Relaxed structures from a DFT study of one Pt atom on free-standing graphene with a divacancy whose 4 rim atoms are replaced by N and O in turn

They can include metastable forms and reference structures, such as a clean host or a free molecule. Learned potentials proposed many of the starting structures, and made any amorphous part.

A slab (C66N2O2Pt), relaxed in r2SCAN+rVV10:
71
Lattice="14.7285 0 0 -7.3642 12.7552 0 0 0 14" pbc="T T F"
C 0.62 2.497 5.95
C 6.751 0.344 6.047
N 1.842 0.392 5.98
C 4.278 0.365 6.028
C 1.844 1.74 5.967
O -0.578 1.833 5.951
C 4.297 1.775 6.012
C 6.767 1.76 6.045
C 3.066 2.484 5.988
C 5.537 2.473 6.026
C 12.945 2.488 6.032
C -1.815 3.893 6.013
C 0.629 3.893 5.971
C 3.076 3.896 5.991
C 5.537 3.887 6.026
C -0.6 4.615 5.986
C 1.856 4.605 5.985
C 4.309 4.596 6.011
C 6.766 4.589 6.044
C 11.676 4.593 6.044
C -3.06 6.013 6.041
C -0.61 6.023 6.003
C 1.845 6.019 5.999
C 4.302 6.009 6.023
C -1.844 6.734 6.026
C 0.618 6.733 6.005
C 3.073 6.722 6.017
C 0.61 8.145 6.026
C 3.067 8.135 6.041
C -1.853 8.156 6.037
C 1.84 8.846 6.047
C -0.625 8.858 6.035
C -0.635 10.275 6.044
C -1.875 10.984 6.043
C -1.857 12.404 6.041
C -4.37 12.471 6.025
C 9.234 0.333 6.077
C 11.754 1.727 6.136
C 9.25 1.752 6.084
C 10.495 2.444 6.095
C 8.01 2.461 6.062
C 8.001 3.877 6.057
C 10.465 3.866 6.065
C 9.229 4.579 6.06
C 6.758 6 6.054
C 9.22 6 6.061
C 5.53 6.71 6.05
C 7.986 6.709 6.067
C 10.436 6.721 6.058
C -4.301 8.143 6.068
C 5.518 8.123 6.082
C 7.976 8.116 6.089
C 4.3 8.834 6.078
C 6.745 8.831 6.112
C 9.19 8.839 6.093
C -3.09 8.871 6.055
C 4.311 10.245 6.143
C -5.574 10.25 6.104
C -3.125 10.294 6.052
C 1.843 10.263 6.076
C -4.385 11.011 6.061
C 0.609 10.975 6.058
C 3.08 10.957 6.126
C 0.627 12.391 6.059
C 3.101 12.373 6.125
C 11.719 0.288 6.242
C 6.757 10.225 6.184
O 7.947 10.891 6.159
C 5.537 10.957 6.265
N 5.505 12.323 6.476
Pt 13.857 0.061 8.05

A slab (C66N2O2Pt, net moment 1 μB), relaxed in r2SCAN+rVV10:
71
Lattice="14.7285 0 0 -7.3642 12.7552 0 0 0 14" pbc="T T F"
O -0.594 1.909 6.235
O 7.955 10.846 6.235
C 0.618 2.546 6.432
C 0.625 3.937 6.424
C -0.608 4.649 6.428
C 7.969 8.107 6.427
C 6.736 8.818 6.423
C 6.743 10.209 6.431
C 12.937 2.525 6.469
C -1.825 3.922 6.486
C 3.063 3.914 6.507
C 1.85 4.635 6.473
C 4.299 4.605 6.513
C 6.755 4.588 6.542
C -3.067 6.028 6.547
C -0.616 6.05 6.478
C 1.839 6.046 6.481
C 4.294 6.017 6.488
C 6.748 5.997 6.491
C 9.214 6 6.528
C 3.068 6.739 6.489
C 5.522 6.709 6.48
C 7.978 6.706 6.476
C 10.429 6.727 6.547
C -1.852 6.755 6.529
C 0.613 6.758 6.492
C 5.512 8.121 6.472
C 0.607 8.168 6.544
C 3.063 8.15 6.513
C 4.298 8.841 6.507
C 9.186 8.833 6.485
C -5.576 10.231 6.469
C 11.766 1.738 6.633
C 1.812 1.801 6.634
C 4.275 1.786 6.649
C 6.755 1.765 6.64
C 3.048 2.506 6.585
C 5.516 2.476 6.619
C 8.001 2.465 6.629
C 10.496 2.451 6.63
C 5.522 3.891 6.559
C 7.991 3.878 6.581
C 10.461 3.873 6.587
C 9.221 4.582 6.566
C 11.668 4.61 6.555
C -4.307 8.146 6.554
C -1.86 8.173 6.567
C -3.1 8.883 6.587
C -0.63 8.878 6.582
C 1.839 8.865 6.56
C -3.135 10.304 6.63
C -0.64 10.291 6.629
C 1.845 10.28 6.62
C 4.314 10.25 6.585
C -4.405 11.018 6.633
C 0.607 10.99 6.641
C 3.087 10.97 6.649
C 5.549 10.954 6.634
C 9.241 0.345 6.659
C 11.758 0.295 6.747
C 4.241 0.368 6.679
C 6.738 0.353 6.654
C 9.249 1.759 6.651
C -1.887 10.997 6.651
C -1.879 12.411 6.658
C 0.623 12.403 6.654
C 3.12 12.388 6.68
C -4.397 12.46 6.747
N 1.808 0.445 6.912
N 5.553 12.311 6.912
Pt -0.001 0 7.765

A slab (C66N2O2Pt), relaxed in r2SCAN+rVV10:
71
Lattice="14.7285 0 0 -7.3642 12.7552 0 0 0 14" pbc="T T F"
O 7.892 10.877 6.72
C 6.72 8.793 6.823
C 6.659 10.169 6.795
C 5.472 10.908 6.844
C 6.755 6.001 6.926
C 9.215 6.001 6.944
C 5.523 6.705 6.92
C 7.981 6.71 6.9
C 3.042 8.136 6.936
C 5.495 8.106 6.867
C 7.957 8.111 6.851
C 4.27 8.816 6.877
C 9.174 8.858 6.892
C 4.25 10.217 6.865
C -5.559 10.25 6.891
C 1.816 10.268 6.944
C 3.048 10.954 6.911
N 5.473 12.27 6.917
C 3.082 12.376 6.938
Pt 14.727 0 7.002
C 9.221 0.342 6.969
C 11.704 0.274 6.957
C 4.279 0.38 7.045
C 6.748 0.356 7.006
C 11.751 1.717 7.019
C 6.772 1.771 7.01
C 9.245 1.754 6.982
C 10.492 2.444 6.996
C 5.545 2.488 7.033
C 8.009 2.468 6.991
C 5.541 3.901 7.014
C 8 3.881 6.976
C 10.467 3.869 6.998
C 4.319 4.619 7.028
C 6.771 4.594 6.972
C 9.228 4.586 6.971
C 11.675 4.599 7.025
C -3.069 6.024 7.011
C 4.296 6.022 6.977
C 1.838 6.051 7.043
C 3.065 6.733 6.984
C 10.43 6.731 6.966
C -1.853 6.754 7.033
C 0.606 6.755 7.044
C -4.314 8.157 6.953
C -1.867 8.169 7.01
C 0.591 8.162 7.004
C -3.105 8.887 6.984
C -0.639 8.875 7.006
C 1.82 8.855 6.958
C -3.131 10.311 6.989
C -0.647 10.288 6.995
C -4.39 11.039 6.968
C -1.884 11.002 7.005
C 0.59 10.985 6.975
C -1.86 12.414 7.018
C 0.614 12.4 6.981
C -4.343 12.482 7.031
N 1.889 0.486 7.076
C 1.89 1.848 7.132
C 4.314 1.802 7.065
C 3.111 2.539 7.103
C 12.92 2.506 7.094
C -1.812 3.897 7.085
C 3.092 3.94 7.084
C 0.641 3.962 7.144
C -0.596 4.645 7.121
C 1.867 4.65 7.093
C -0.619 6.046 7.072
C 0.702 2.587 7.179
O -0.53 1.88 7.28
